Relaxed structures: P6/mmm YSi2(10-10) on Cmcm Sr3Sn2O7(100)

2 cells of YSi2(10-10) on 1 of Sr3Sn2O7(100), with [1-21-3] along [001]; the film is strained by +2.5% and −0.2% in the plane and −0.7% along its normal. The learned potential PET-MAD placed the film on the substrate, for up to three pairs of terminations. DFT then relaxed up to 6 Å on each side of the interface, with the rest of the substrate held and the rest of the film rigid, and the same atoms of each slab alone.

The interface (28 O, 16 Si, 8 Sn, 12 Sr and 8 Y atoms), relaxed in r2SCAN+rVV10:
72
Lattice="5.7091 0 0 0 5.7909 0 0 0 48" pbc="T T F"
O 1.438 1.78 7.394
O 4.27 4.007 7.394
Sr 4.271 1.554 7.614
Sr 1.43 4.234 7.615
O 5.701 0.005 9.138
O 2.845 5.782 9.151
Sn 1.426 1.437 9.392
Sn 4.282 4.35 9.393
O 0.005 2.9 9.702
O 2.86 2.887 9.71
O 1.421 1.052 11.412
Sr 4.281 1.466 11.422
Sr 1.431 4.325 11.421
O 4.282 4.738 11.411
O 0 2.896 13.132
O 2.854 2.896 13.132
Sn 1.427 1.442 13.428
Sn 4.282 4.349 13.428
O 0 0 13.67
O 2.854 0 13.67
Sr 4.282 1.51 15.243
Sr 1.427 4.281 15.243
O 1.427 1.758 15.454
O 4.282 4.033 15.454
O 4.282 1.137 17.626
O 1.427 4.654 17.626
Sr 1.427 1.386 17.838
Sr 4.282 4.405 17.838
O 0 2.896 19.41
O 2.854 2.896 19.41
Sn 4.282 1.453 19.653
Sn 1.427 4.338 19.653
O 0 0 19.948
O 2.854 0 19.948
Sr 1.48 1.431 21.665
O 4.231 1.83 21.686
O 1.376 3.96 21.686
Sr 4.334 4.359 21.664
O 0.172 0.189 23.471
O 3.025 5.6 23.466
Sn 4.258 1.455 23.698
Sn 1.403 4.334 23.698
O 2.66 2.718 23.999
O 5.514 3.072 23.997
Sr 1.28 1.426 25.633
Sr 4.135 4.363 25.634
O 4.339 1.094 25.765
O 1.486 4.69 25.765
Si 4.205 1.405 27.566
Si 1.357 4.405 27.571
Y 1.388 1.498 29.13
Y 4.25 4.352 29.134
Si 4.241 1.474 30.071
Si 1.399 4.392 30.072
Si 5.658 0.027 31.324
Si 2.803 2.922 31.328
Y 2.796 0.04 32.503
Y 5.65 2.934 32.502
Si 5.645 0.049 33.639
Si 2.79 2.944 33.639
Si 4.216 1.496 34.799
Si 1.362 4.392 34.799
Y 1.362 1.496 35.907
Y 4.216 4.391 35.907
Si 4.218 1.493 37.107
Si 1.363 4.389 37.107
Si 5.654 0.054 38.296
Si 2.799 2.949 38.296
Y 2.789 0.055 39.486
Y 5.644 2.951 39.486
Si 5.638 0.058 40.568
Si 2.784 2.953 40.568

The strained slab of P6/mmm YSi2(10-10) alone (16 Si and 8 Y atoms), relaxed in r2SCAN+rVV10:
24
Lattice="5.7091 0 0 0 5.7909 0 0 0 25.92" pbc="T T F"
Si 4.233 1.483 6.656
Si 1.378 4.378 6.656
Y 1.379 1.481 7.782
Y 4.233 4.378 7.782
Si 4.234 1.483 8.92
Si 1.379 4.378 8.92
Si 5.66 0.033 10.091
Si 2.805 2.929 10.091
Y 2.806 0.034 11.296
Y 5.661 2.929 11.296
Si 5.662 0.033 12.382
Si 2.807 2.929 12.382
Si 4.234 1.481 13.542
Si 1.379 4.376 13.542
Y 1.379 1.481 14.65
Y 4.233 4.376 14.65
Si 4.235 1.478 15.85
Si 1.38 4.373 15.85
Si 5.671 0.038 17.039
Si 2.817 2.934 17.039
Y 2.807 0.04 18.229
Y 5.661 2.935 18.229
Si 5.655 0.042 19.311
Si 2.801 2.938 19.311
